Relaxed surfaces of Al3AsTe3 (Cm)

Miller indices refer to the conventional cell with roughly a = 13.9 Å, b = 4.2 Å, c = 7.3 Å, beta = 99.5°. A slab's termination, or an adsorbate's site, needn't be the most stable one. Unless it was free, the lattice is the bulk crystal's, which may come from another functional.

A (010) slab (12 Al, 4 As and 12 Te atoms), relaxed in r2SCAN+rVV10 with the first 14 atoms held:
28
Lattice="7.2154 0 0 2.1473 13.5435 0 0 0 20.4188" pbc="T T F"
Te 3.672 2.548 9.183
Te 5.83 5.695 9.183
Al 1.12 6.741 9.183
Te 8.04 9.271 9.183
Al 3.226 10.072 9.183
As 3.268 12.563 9.183
Al 5.561 13.476 9.183
Te 6.966 2.5 11.236
Al 2.152 3.3 11.236
As 2.195 5.792 11.236
Al 4.488 6.704 11.236
Te 4.746 9.32 11.236
Te 6.904 12.467 11.236
Al 2.194 13.513 11.236
Te 7.392 2.311 6.284
As 2.018 5.921 7.035
Te 4.537 9.351 7.025
Te 6.802 12.742 7.031
Al 1.954 3.585 7.554
Al 4.103 6.951 7.635
Al 6.885 0.232 7.663
Al 3.029 0.179 12.784
Al 7.959 7.003 12.756
Al 3.028 10.357 12.865
Te 3.463 2.579 13.394
Te 5.728 5.971 13.387
As 3.091 12.693 13.384
Te 8.465 9.083 14.134

A (010) slab with H added as an adsorbate (12 Al, 4 As, 1 H and 12 Te atoms, net moment 1 μB), relaxed in r2SCAN+rVV10 with the first 14 atoms held:
29
Lattice="7.2154 0 0 2.1473 13.5435 0 0 0 20.4188" pbc="T T F"
Te 7.392 2.311 5.034
As 2.018 5.921 5.785
Te 4.537 9.351 5.775
Te 6.802 12.742 5.781
Al 1.954 3.585 6.304
Al 6.885 0.232 6.413
Al 4.103 6.951 6.385
Te 3.672 2.548 7.933
Te 5.83 5.695 7.933
Al 1.12 6.741 7.933
Te 8.04 9.271 7.933
Al 3.226 10.072 7.933
As 3.268 12.563 7.933
Al 5.561 13.476 7.933
Te 6.978 2.47 9.899
As 2.219 5.803 9.971
Te 4.717 9.325 10.036
Te 6.864 12.502 9.996
Al 2.199 13.422 10.049
Al 2.207 3.287 10.088
Al 4.533 6.664 10.095
Al 7.992 6.965 11.544
Al 2.995 10.4 11.682
Al 5.462 13.383 12.118
Te 3.515 2.498 12.17
Te 5.782 5.87 12.195
As 3.082 12.716 12.185
Te 8.393 9.083 12.869
H 6.265 12.872 13.382

A (010) slab with H added as an adsorbate (12 Al, 4 As, 1 H and 12 Te atoms, net moment 1 μB), relaxed in r2SCAN+rVV10 with the first 14 atoms held:
29
Lattice="7.2154 0 0 2.1473 13.5435 0 0 0 20.4188" pbc="T T F"
Te 7.392 2.311 5.034
As 2.018 5.921 5.785
Te 4.537 9.351 5.775
Te 6.802 12.742 5.781
Al 1.954 3.585 6.304
Al 6.885 0.232 6.413
Al 4.103 6.951 6.385
Te 3.672 2.548 7.933
Te 5.83 5.695 7.933
Al 1.12 6.741 7.933
Te 8.04 9.271 7.933
Al 3.226 10.072 7.933
As 3.268 12.563 7.933
Al 5.561 13.476 7.933
H 2.11 0.718 9.968
Te 6.946 2.587 9.992
As 2.25 5.849 9.97
Te 4.758 9.38 10.01
Te 6.981 12.544 9.984
Al 0.353 0.046 10.105
Al 2.222 3.331 10.122
Al 4.557 6.715 10.086
Al 2.933 0.193 11.329
Al 8.032 7.025 11.533
Al 3.053 10.442 11.679
Te 3.572 2.56 12.208
Te 5.812 5.962 12.201
As 3.103 12.716 12.336
Te 8.489 9.102 12.899

A (010) slab with H added as an adsorbate (12 Al, 4 As, 1 H and 12 Te atoms, net moment 1 μB), relaxed in r2SCAN+rVV10 with the first 14 atoms held:
29
Lattice="7.2154 0 0 2.1473 13.5435 0 0 0 20.4188" pbc="T T F"
Te 7.392 2.311 5.034
As 2.018 5.921 5.785
Te 4.537 9.351 5.775
Te 6.802 12.742 5.781
Al 1.954 3.585 6.304
Al 6.885 0.232 6.413
Al 4.103 6.951 6.385
Te 3.672 2.548 7.933
Te 5.83 5.695 7.933
Al 1.12 6.741 7.933
Te 8.04 9.271 7.933
Al 3.226 10.072 7.933
As 3.268 12.563 7.933
Al 5.561 13.476 7.933
Te 6.937 2.537 9.827
Al 0.041 0.011 9.925
As 2.208 5.776 9.958
Te 4.752 9.289 10.021
Te 6.896 12.479 10.035
Al 2.192 3.22 10.146
Al 4.525 6.608 10.085
Al 2.967 0.527 11.13
Al 7.981 6.902 11.535
Al 2.926 10.122 11.618
As 3.298 12.498 11.896
Te 5.76 5.87 12.215
Te 3.354 2.672 12.4
Te 8.45 8.934 13.025
H 2.431 13.001 13.019

A (010) slab with H added as an adsorbate (12 Al, 4 As, 1 H and 12 Te atoms, net moment 1 μB), relaxed in r2SCAN+rVV10 with the first 14 atoms held:
29
Lattice="7.2154 0 0 2.1473 13.5435 0 0 0 20.4188" pbc="T T F"
Te 7.392 2.311 5.034
As 2.018 5.921 5.785
Te 4.537 9.351 5.775
Te 6.802 12.742 5.781
Al 1.954 3.585 6.304
Al 6.885 0.232 6.413
Al 4.103 6.951 6.385
Te 3.672 2.548 7.933
Te 5.83 5.695 7.933
Al 1.12 6.741 7.933
Te 8.04 9.271 7.933
Al 3.226 10.072 7.933
As 3.268 12.563 7.933
Al 5.561 13.476 7.933
Te 6.987 2.521 9.858
Al 2.19 3.347 10.035
As 2.241 5.85 9.974
Te 4.758 9.371 10.022
Te 6.972 12.485 9.984
Al 4.554 6.71 10.072
Al 2.326 13.502 10.059
Al 2.833 0.181 11.101
H 4.983 2.588 11.48
Al 7.992 7.056 11.491
Al 3.015 10.427 11.635
Te 3.469 2.536 12.25
Te 5.797 5.954 12.196
As 3.104 12.719 12.265
Te 8.442 9.125 12.878

A (010) slab with H added as an adsorbate (12 Al, 4 As, 1 H and 12 Te atoms, net moment 1 μB), relaxed in r2SCAN+rVV10 with the first 14 atoms held:
29
Lattice="7.2154 0 0 2.1473 13.5435 0 0 0 20.4188" pbc="T T F"
Te 7.392 2.311 5.034
As 2.018 5.921 5.785
Te 4.537 9.351 5.775
Te 6.802 12.742 5.781
Al 1.954 3.585 6.304
Al 6.885 0.232 6.413
Al 4.103 6.951 6.385
Te 3.672 2.548 7.933
Te 5.83 5.695 7.933
Al 1.12 6.741 7.933
Te 8.04 9.271 7.933
Al 3.226 10.072 7.933
As 3.268 12.563 7.933
Al 5.561 13.476 7.933
Te 7.151 2.471 9.633
As 2.263 5.872 9.975
Te 4.768 9.393 10.024
Te 6.95 12.513 10.001
Al 4.573 6.732 10.079
Al 2.331 13.375 10.102
Al 2.395 3.38 10.205
H 6.195 2.88 10.956
Al 2.884 0.325 11.201
Al 8.032 7.073 11.513
Al 3.038 10.452 11.658
Te 5.848 5.917 12.16
Te 3.541 2.57 12.318
As 3.151 12.741 12.297
Te 8.48 9.137 12.906

A (010) slab (12 Al, 4 As and 12 Te atoms), relaxed in r2SCAN+rVV10 with the first 14 atoms held:
28
Lattice="7.2154 0 0 2.1473 13.5435 0 0 0 20.4188" pbc="T T F"
Te 7.392 2.311 5.034
As 2.018 5.921 5.785
Te 4.537 9.351 5.775
Te 6.802 12.742 5.781
Al 1.954 3.585 6.304
Al 6.885 0.232 6.413
Al 4.103 6.951 6.385
Te 3.672 2.548 7.933
Te 5.83 5.695 7.933
Al 1.12 6.741 7.933
Te 8.04 9.271 7.933
Al 3.226 10.072 7.933
As 3.268 12.563 7.933
Al 5.561 13.476 7.933
Te 7 2.502 9.741
As 2.236 5.816 9.976
Te 4.76 9.321 10.01
Al 2.177 13.502 9.998
Al 2.2 3.304 10.112
Al 4.556 6.654 10.093
Te 6.856 12.474 10.051
Al 8.013 6.993 11.535
Al 2.987 0.185 11.582
Al 3.026 10.357 11.618
Te 5.809 5.915 12.21
As 3.045 12.7 12.155
Te 3.438 2.572 12.267
Te 8.488 9.076 12.914
